Relaxed structures: P213 CoSi(110) on Pnma Ru2Si(010)

3 cells of CoSi(110) on 2 of Ru2Si(010), with [1-11] along [001]; the film is strained by −1.8% and −2.6% in the plane and +1.9% along its normal. The learned potential PET-MAD placed the film on the substrate, for up to three pairs of terminations. DFT then relaxed up to 6 Å on each side of the interface, with the rest of the substrate held and the rest of the film rigid, and the same atoms of each slab alone.

The interface (48 Co, 48 Ru and 72 Si atoms), relaxed in r2SCAN+rVV10:
168
Lattice="0 7.3835 0 -10.5207 0 0 0 0 38.4" pbc="T T F"
Si -9.49 0.624 7.44
Ru -6.964 0.62 7.424
Si -4.23 0.624 7.44
Ru -1.704 0.62 7.424
Ru -9.592 3.071 7.423
Si -6.861 3.068 7.44
Ru -4.332 3.071 7.423
Si -1.601 3.068 7.44
Ru -7.814 5.284 7.527
Ru -2.554 5.284 7.527
Ru -10.443 5.795 7.526
Ru -5.182 5.795 7.526
Ru -6.116 4.209 9.401
Ru -0.855 4.209 9.401
Si -8.957 4.337 9.396
Si -3.696 4.337 9.396
Si -6.328 6.739 9.396
Si -1.067 6.739 9.396
Ru -8.748 6.87 9.403
Ru -3.488 6.87 9.403
Ru -5.338 1.59 9.478
Ru -0.078 1.59 9.478
Ru -7.966 2.105 9.478
Ru -2.706 2.105 9.478
Ru -7.026 0.469 11.433
Ru -1.766 0.469 11.433
Si -9.445 0.735 11.423
Si -4.185 0.735 11.423
Si -6.815 2.959 11.423
Si -1.555 2.959 11.423
Ru -9.657 3.223 11.433
Ru -4.396 3.223 11.433
Ru -7.793 5.239 11.409
Ru -2.533 5.239 11.409
Ru -10.423 5.837 11.408
Ru -5.163 5.837 11.408
Ru -0.045 1.577 13.316
Ru -5.3 1.55 13.442
Ru -7.973 2.108 13.433
Ru -2.697 2.161 13.376
Ru -6.107 4.153 13.411
Si -3.696 4.455 13.425
Si -6.363 6.647 13.397
Si -0.976 6.601 13.412
Ru -3.417 6.94 13.434
Ru -0.865 4.179 13.462
Si -8.993 4.329 13.479
Ru -8.804 6.855 13.454
Ru -1.491 0.653 15.246
Ru -5.17 5.821 15.307
Ru -7.063 0.486 15.385
Si -6.775 2.914 15.428
Ru -7.854 5.111 15.366
Ru -2.604 5.391 15.434
Si -4.067 0.653 15.486
Ru -4.297 3.203 15.462
Si -1.738 3.163 15.465
Ru -10.446 5.742 15.495
Si -9.438 0.587 15.56
Ru -9.879 2.972 15.592
Si -1.603 6.729 17.187
Ru -5.39 1.61 17.316
Ru -2.659 1.798 17.318
Si -6.238 6.784 17.312
Ru -6.044 4.338 17.356
Ru -8.539 6.625 17.433
Ru -8.031 2.085 17.546
Si -9.222 4.302 17.454
Ru -1.21 4.349 17.639
Ru -0.079 1.172 17.733
Ru -3.907 6.407 17.799
Si -3.767 3.841 17.857
Si -0.187 6.169 18.951
Si -4.007 1.135 19.121
Si -7.453 3.704 19.114
Si -8.783 0.417 19.441
Si -1.661 2.696 19.371
Co -1.831 0.432 19.543
Si -5.275 5.253 19.523
Co -5.304 3.001 19.629
Co -8.811 5.397 19.72
Co -3.138 4.339 20.115
Co -6.73 6.846 20.223
Co -10.225 1.891 20.303
Co -0.541 4.391 20.443
Co -7.555 1.949 20.499
Co -4.071 6.838 20.556
Si -5.545 1.191 21.135
Co -3.393 1.947 21.141
Si -9.053 3.64 21.146
Si -2.033 6.074 21.077
Co -10.444 6.848 21.126
Co -6.897 4.415 21.186
Si -1.29 1.183 21.71
Si -4.728 3.684 21.714
Si -8.268 6.134 21.755
Si -9.133 1.195 22.123
Si -2.122 3.67 22.073
Si -5.632 6.144 22.118
Si -3.555 0.273 22.705
Co -7.059 0.509 22.735
Si -7.051 2.743 22.713
Co -0.055 2.958 22.716
Si -0.047 5.194 22.682
Co -3.529 5.414 22.729
Co -4.939 1.929 23.376
Co -8.453 4.389 23.383
Co -1.432 6.847 23.363
Co -2.303 1.945 23.629
Co -5.796 4.407 23.635
Co -9.32 6.863 23.642
Si -0.269 1.194 24.283
Co -8.667 1.937 24.275
Si -3.765 3.655 24.286
Co -1.646 4.397 24.262
Si -7.276 6.113 24.29
Co -5.16 6.863 24.277
Si -6.518 1.205 24.885
Si -10.025 3.666 24.885
Si -3.012 6.127 24.885
Si -3.883 1.205 25.281
Si -7.39 3.666 25.281
Si -0.377 6.127 25.281
Si -8.808 0.28 25.854
Co -1.794 0.508 25.863
Si -1.795 2.741 25.854
Co -5.3 2.969 25.863
Si -5.301 5.202 25.854
Co -8.807 5.43 25.863
Co -10.202 1.937 26.505
Co -3.188 4.398 26.505
Co -6.695 6.859 26.505
Co -7.555 1.943 26.759
Co -0.541 4.404 26.759
Co -4.048 6.866 26.759
Si -5.512 1.207 27.444
Co -3.408 1.934 27.406
Si -9.019 3.668 27.444
Co -6.915 4.395 27.406
Si -2.005 6.129 27.444
Co -10.422 6.856 27.406
Si -1.263 1.184 28.022
Si -4.77 3.645 28.022
Si -8.277 6.106 28.022
Si -9.135 1.212 28.386
Si -2.121 3.673 28.386
Si -5.628 6.135 28.386
Co -7.046 0.521 28.916
Co -0.032 2.982 28.916
Co -3.539 5.443 28.916
Si -3.529 0.312 29.123
Si -7.036 2.773 29.123
Si -0.022 5.234 29.123
Co -4.957 1.932 29.655
Co -8.464 4.393 29.655
Co -1.45 6.854 29.655
Co -2.246 1.986 29.843
Co -5.753 4.447 29.843
Co -9.26 6.908 29.843
Si -0.255 1.16 30.544
Co -8.687 1.944 30.486
Si -3.762 3.621 30.544
Co -1.673 4.405 30.486
Si -7.269 6.082 30.544
Co -5.18 6.867 30.486
Si -6.608 1.151 31.076
Si -10.115 3.612 31.076
Si -3.101 6.074 31.076

The strained slab of P213 CoSi(110) alone (48 Co and 48 Si atoms), relaxed in r2SCAN+rVV10:
96
Lattice="0 7.3835 0 -10.5207 0 0 0 0 25.6" pbc="T T F"
Si -3.844 1.306 6.733
Si -7.351 3.767 6.733
Si -0.337 6.228 6.733
Si -8.737 0.283 7.265
Si -1.723 2.745 7.265
Si -5.23 5.206 7.265
Co -1.791 0.518 7.351
Co -5.298 2.98 7.351
Co -8.805 5.441 7.351
Co -10.192 1.852 7.99
Co -3.179 4.313 7.99
Co -6.685 6.774 7.99
Co -7.53 1.954 8.172
Co -0.516 4.415 8.172
Co -4.023 6.877 8.172
Si -5.537 1.16 8.763
Si -9.044 3.621 8.763
Si -2.03 6.082 8.763
Co -3.401 1.918 8.899
Co -6.908 4.379 8.899
Co -10.415 6.84 8.899
Si -1.246 1.191 9.457
Si -4.753 3.652 9.457
Si -8.26 6.114 9.457
Si -9.109 1.206 9.831
Si -2.095 3.667 9.831
Si -5.602 6.128 9.831
Si -3.527 0.258 10.417
Co -7.037 0.496 10.447
Si -7.035 2.719 10.417
Co -0.023 2.957 10.447
Si -0.021 5.18 10.417
Co -3.53 5.419 10.447
Co -4.919 1.914 11.089
Co -8.425 4.376 11.089
Co -1.412 6.837 11.089
Co -2.283 1.935 11.363
Co -5.79 4.397 11.363
Co -9.297 6.858 11.363
Si -0.248 1.183 12.008
Co -8.648 1.926 11.986
Si -3.755 3.644 12.008
Co -1.634 4.388 11.986
Si -7.262 6.105 12.008
Co -5.141 6.849 11.986
Si -6.5 1.194 12.604
Si -10.007 3.655 12.604
Si -2.993 6.116 12.604
Si -3.865 1.194 13.001
Si -7.372 3.655 13.001
Si -0.358 6.116 13.001
Si -8.79 0.268 13.573
Co -1.775 0.497 13.582
Si -1.776 2.729 13.573
Co -5.282 2.958 13.582
Si -5.283 5.191 13.573
Co -8.789 5.419 13.582
Co -10.183 1.925 14.224
Co -3.169 4.387 14.224
Co -6.676 6.848 14.224
Co -7.536 1.932 14.479
Co -0.522 4.393 14.479
Co -4.029 6.854 14.479
Co -3.389 1.923 15.126
Co -6.896 4.384 15.126
Co -10.403 6.845 15.126
Si -5.493 1.196 15.163
Si -9 3.657 15.163
Si -1.986 6.118 15.163
Si -1.244 1.172 15.741
Si -4.751 3.634 15.741
Si -8.258 6.095 15.741
Si -9.116 1.201 16.105
Si -2.102 3.662 16.105
Si -5.609 6.123 16.105
Co -7.027 0.51 16.635
Co -0.013 2.971 16.635
Co -3.52 5.432 16.635
Si -3.51 0.301 16.842
Si -7.017 2.762 16.842
Si -0.003 5.223 16.842
Co -4.939 1.921 17.374
Co -8.445 4.382 17.374
Co -1.432 6.843 17.374
Co -2.227 1.975 17.562
Co -5.734 4.436 17.562
Co -9.241 6.897 17.562
Co -8.668 1.933 18.205
Co -1.654 4.394 18.205
Co -5.161 6.855 18.205
Si -0.236 1.148 18.263
Si -3.743 3.61 18.263
Si -7.25 6.071 18.263
Si -6.59 1.14 18.796
Si -10.097 3.601 18.796
Si -3.083 6.062 18.796
